Relaxed surfaces of AgPt (R-3m)

Miller indices refer to the conventional cell with roughly a = 2.8 Å, c = 14.0 Å. A slab's termination, or an adsorbate's site, needn't be the most stable one. Unless it was free, the lattice is the bulk crystal's, which may come from another functional.

A (01-12) slab (4 Ag and 4 Pt atoms), relaxed in r2SCAN:
8
Lattice="2.7915 0 0 0 5.013 0 0 0 21.2674" pbc="T T F"
Ag 1.396 4.128 7.005
Pt 0 1.6 7.325
Ag 0 3.468 9.438
Pt 1.396 0.931 9.532
Pt 0 0.196 11.735
Ag 1.396 2.672 11.829
Pt 1.396 4.54 13.943
Ag 0 2.012 14.263

A (01-12) slab with H2O added as an adsorbate (16 Ag, 2 H, 1 O and 16 Pt atoms), relaxed in r2SCAN with the first 16 atoms held:
35
Lattice="5.5829 5.013 0 -5.5829 5.013 0 0 0 21.2674" pbc="T T F"
Ag -4.187 4.128 5.755
Ag -1.396 4.128 5.755
Ag 1.396 4.128 5.755
Ag 4.187 4.128 5.755
Pt 0 1.6 6.075
Pt -2.791 6.613 6.075
Pt 0 6.613 6.075
Pt 2.791 6.613 6.075
Ag -2.791 3.468 8.188
Ag 0 3.468 8.188
Ag 2.791 3.468 8.188
Ag 0 8.481 8.188
Pt -4.187 5.944 8.282
Pt -1.396 5.944 8.282
Pt 1.396 5.944 8.282
Pt 4.187 5.944 8.282
Pt 0 0.192 10.489
Pt -2.795 5.204 10.487
Pt 0 5.205 10.488
Pt 2.795 5.205 10.487
Ag -1.389 2.664 10.597
Ag 1.389 2.664 10.597
Ag -1.396 7.677 10.571
Ag 1.396 7.678 10.572
Pt -4.183 4.513 12.694
Pt -1.396 4.544 12.7
Pt 1.396 4.543 12.7
Pt 4.183 4.51 12.694
Ag -2.788 7.012 13.01
Ag 0 7.02 13.024
Ag 2.789 7.013 13.011
Ag 0.001 2.027 13.075
H 4.853 5.553 15.31
H -4.808 5.681 15.441
O -0.038 1.186 15.509

A (01-12) slab with H2O added as an adsorbate (16 Ag, 2 H, 1 O and 16 Pt atoms), relaxed in r2SCAN with the first 16 atoms held:
35
Lattice="5.5829 5.013 0 -5.5829 5.013 0 0 0 21.2674" pbc="T T F"
Ag -4.187 4.128 5.755
Ag -1.396 4.128 5.755
Ag 1.396 4.128 5.755
Ag 4.187 4.128 5.755
Pt 0 1.6 6.075
Pt -2.791 6.613 6.075
Pt 0 6.613 6.075
Pt 2.791 6.613 6.075
Ag -2.791 3.468 8.188
Ag 0 3.468 8.188
Ag 2.791 3.468 8.188
Ag 0 8.481 8.188
Pt -4.187 5.944 8.282
Pt -1.396 5.944 8.282
Pt 1.396 5.944 8.282
Pt 4.187 5.944 8.282
Pt 0.006 0.194 10.486
Pt -2.798 5.207 10.486
Pt 0.012 5.193 10.504
Pt 2.78 5.193 10.504
Ag -1.399 2.662 10.56
Ag 1.396 2.68 10.58
Ag -1.392 7.675 10.56
Ag 1.396 7.676 10.574
Pt -4.187 4.51 12.703
Pt -1.408 4.503 12.692
Pt 1.396 4.546 12.744
Pt 4.2 4.503 12.692
Ag -0.006 1.965 12.976
Ag -2.785 6.978 12.976
Ag -0.007 7.015 13.006
Ag 2.798 7.015 13.006
O 1.396 4.438 15.165
H 0.625 3.869 15.29
H 2.167 3.869 15.29

A (01-12) slab with NH3 added as an adsorbate (16 Ag, 3 H, 1 N and 16 Pt atoms), relaxed in r2SCAN with the first 16 atoms held:
36
Lattice="5.5829 5.013 0 -5.5829 5.013 0 0 0 21.2674" pbc="T T F"
Ag -4.187 4.128 5.755
Ag -1.396 4.128 5.755
Ag 1.396 4.128 5.755
Ag 4.187 4.128 5.755
Pt 0 1.6 6.075
Pt -2.791 6.613 6.075
Pt 0 6.613 6.075
Pt 2.791 6.613 6.075
Ag -2.791 3.468 8.188
Ag 0 3.468 8.188
Ag 2.791 3.468 8.188
Ag 0 8.481 8.188
Pt -4.187 5.944 8.282
Pt -1.396 5.944 8.282
Pt 1.396 5.944 8.282
Pt 4.187 5.944 8.282
Pt 0.022 0.173 10.52
Pt -2.814 5.186 10.52
Pt 0.002 5.206 10.487
Pt 2.789 5.206 10.487
Ag -1.392 2.661 10.554
Ag 1.396 2.665 10.565
Ag -1.4 7.674 10.554
Ag 1.396 7.694 10.583
Pt -1.378 4.505 12.692
Pt 1.396 4.509 12.707
Pt 4.17 4.505 12.692
Pt -4.187 4.544 12.803
Ag -0.008 2.017 12.995
Ag -2.784 7.03 12.995
Ag -0.012 6.969 12.965
Ag 2.803 6.969 12.965
N -4.187 4.385 14.969
H -5.017 4.841 15.331
H -3.357 4.841 15.331
H 1.396 8.43 15.269

A (01-12) slab with NH3 added as an adsorbate (16 Ag, 3 H, 1 N and 16 Pt atoms), relaxed in r2SCAN with the first 16 atoms held:
36
Lattice="5.5829 5.013 0 -5.5829 5.013 0 0 0 21.2674" pbc="T T F"
Ag -4.187 4.128 5.755
Ag -1.396 4.128 5.755
Ag 1.396 4.128 5.755
Ag 4.187 4.128 5.755
Pt 0 1.6 6.075
Pt -2.791 6.613 6.075
Pt 0 6.613 6.075
Pt 2.791 6.613 6.075
Ag -2.791 3.468 8.188
Ag 0 3.468 8.188
Ag 2.791 3.468 8.188
Ag 0 8.481 8.188
Pt -4.187 5.944 8.282
Pt -1.396 5.944 8.282
Pt 1.396 5.944 8.282
Pt 4.187 5.944 8.282
Pt 0 0.194 10.49
Pt -2.796 5.204 10.486
Pt 0 5.208 10.486
Pt 2.796 5.204 10.486
Ag -1.386 2.665 10.598
Ag 1.386 2.665 10.598
Ag -1.396 7.68 10.565
Ag 1.396 7.68 10.565
Pt -4.182 4.506 12.694
Pt -1.396 4.546 12.697
Pt 1.396 4.546 12.697
Pt 4.182 4.506 12.694
Ag -2.785 7.009 12.993
Ag 0 7.019 13.015
Ag 2.785 7.009 12.993
Ag 0 2.013 13.081
N 0 1.822 15.477
H 0 0.828 15.671
H -0.822 2.236 15.899
H 0.822 2.236 15.899
